Relaxed structures: R-3c AlF3(10-11) on P63/mmc MoSe2(0001)

4 cells of AlF3(10-11) on 9 of MoSe2(0001), with [01-1-1] along [11-20]; the film is strained by +3.5% and −1.9% in the plane and +0.6% along its normal. The learned potential PET-MAD placed the film on the substrate, for up to three pairs of terminations. DFT then relaxed up to 6 Å on each side of the interface, with the rest of the substrate held and the rest of the film rigid, and the same atoms of each slab alone.

The strained slab of R-3c AlF3(10-11) alone (40 Al and 120 F atoms), relaxed in r2SCAN+rVV10:
160
Lattice="9.9299 0 0 -4.9649 8.5995 0 0 0 34.56" pbc="T T F"
F -1.882 3.655 6.971
F 3.014 3.657 6.992
F 0.183 8.397 7.097
F 4.98 8.392 7.172
F 1.022 6.163 8.232
F 5.971 6.185 8.204
Al -1.641 3.998 8.525
Al 3.31 4.007 8.535
Al 0.852 7.841 8.492
Al -4.148 7.852 8.504
F 0.887 1.119 9.091
F 5.838 1.114 9.086
F -1.554 5.602 9.077
F 3.429 5.611 9.083
F -0.197 3.396 9.247
F 4.764 3.395 9.233
F -2.57 7.88 9.376
F 2.41 7.879 9.388
F 2.243 3.23 9.648
F 7.202 3.223 9.62
F -0.192 7.609 9.913
F 4.789 7.603 9.952
Al 0.793 2.335 10.343
Al 5.755 2.332 10.334
Al -1.673 6.784 10.449
Al 3.297 6.781 10.465
F -0.693 1.612 11.047
F 4.269 1.619 11.048
F -3.139 5.92 11.044
F 1.824 5.923 11.047
F 1.803 1.359 11.435
F 6.771 1.362 11.43
F -0.697 5.628 11.426
F 4.263 5.619 11.439
F 0.783 3.644 11.64
F 5.756 3.646 11.626
F -1.726 7.933 11.814
F 3.231 7.925 11.831
Al 3.253 1.022 12.417
Al 8.217 1.02 12.417
Al 0.773 5.301 12.388
Al 5.741 5.3 12.387
F 3.224 2.709 13.036
F 8.188 2.709 13.035
F 0.739 6.993 13.035
F 5.701 6.992 13.036
F -0.244 0.708 13.396
F 4.721 0.708 13.396
F -2.727 5.008 13.396
F 2.238 5.008 13.396
F 2.224 0.406 13.757
F 7.189 0.406 13.757
F -0.258 4.706 13.757
F 4.707 4.706 13.757
Al -1.752 3.892 14.382
Al 3.213 3.892 14.382
Al -4.234 8.192 14.382
Al 0.73 8.192 14.382
F 1.724 3.082 15.026
F 6.689 3.082 15.026
F -0.759 7.381 15.026
F 4.206 7.381 15.026
F -0.774 2.779 15.364
F 4.191 2.779 15.364
F -3.257 7.079 15.364
F 1.708 7.079 15.364
F 0.717 0.788 15.739
F 5.682 0.788 15.739
F -1.765 5.088 15.739
F 3.199 5.088 15.739
Al 0.665 2.492 16.367
Al 5.63 2.492 16.367
Al -1.818 6.791 16.367
Al 3.147 6.791 16.367
F 0.613 4.195 16.991
F 5.578 4.195 16.991
F -1.869 8.494 16.991
F 3.096 8.494 16.991
F 2.111 2.215 17.358
F 7.076 2.215 17.358
F -0.372 6.515 17.358
F 4.593 6.515 17.358
F -0.386 1.913 17.72
F 4.579 1.913 17.72
F -2.869 6.213 17.72
F 2.096 6.213 17.72
Al 3.085 1.099 18.344
Al 8.05 1.099 18.344
Al 0.603 5.399 18.344
Al 5.568 5.399 18.344
F 1.596 0.289 18.988
F 6.561 0.289 18.988
F -0.886 4.589 18.988
F 4.079 4.589 18.988
F 1.58 4.286 19.327
F 6.545 4.286 19.327
F -0.902 8.585 19.327
F 4.063 8.585 19.327
F 3.072 2.295 19.702
F 8.037 2.295 19.702
F 0.589 6.595 19.702
F 5.554 6.595 19.702
Al -1.945 3.999 20.329
Al 3.02 3.999 20.329
Al -4.428 8.298 20.329
Al 0.537 8.298 20.329
F 0.486 1.402 20.954
F 5.451 1.402 20.954
F -1.997 5.701 20.954
F 2.968 5.701 20.954
F -0.499 3.722 21.321
F 4.465 3.722 21.321
F -2.982 8.022 21.321
F 1.983 8.022 21.321
F 1.969 3.42 21.683
F 6.934 3.42 21.683
F -0.514 7.719 21.683
F 4.451 7.719 21.683
Al 0.509 2.583 22.317
Al 5.474 2.583 22.317
Al -2.007 6.9 22.297
Al 2.958 6.9 22.297
F 1.437 6.093 22.891
F 6.402 6.093 22.891
F -0.954 1.772 22.975
F 4.011 1.772 22.975
F 1.57 1.556 23.341
F 6.535 1.556 23.341
F -1.073 5.744 23.314
F 3.892 5.744 23.314
F 0.446 3.799 23.674
F 5.411 3.799 23.674
F -2.049 8.065 23.671
F 2.916 8.065 23.671
Al 0.427 5.504 24.242
Al 5.392 5.504 24.242
Al 3.031 1.135 24.36
Al 7.996 1.135 24.36
F 0.291 7.133 24.902
F 5.256 7.133 24.902
F 3.035 2.851 25.056
F 8 2.851 25.056
F 1.918 5.142 25.16
F 6.883 5.142 25.16
F 4.487 0.776 25.264
F 9.452 0.776 25.264
F 1.938 0.728 25.714
F 6.903 0.728 25.714
F -0.498 4.923 25.759
F 4.467 4.923 25.759
Al -2.006 4.199 26.133
Al 2.959 4.199 26.133
Al -4.255 8.193 26.325
Al 0.71 8.193 26.325
F -3.128 7.048 26.855
F 1.837 7.048 26.855
F 2.47 3.805 27.627
F 7.436 3.805 27.627
F -0.272 8.499 27.614
F 4.693 8.499 27.614
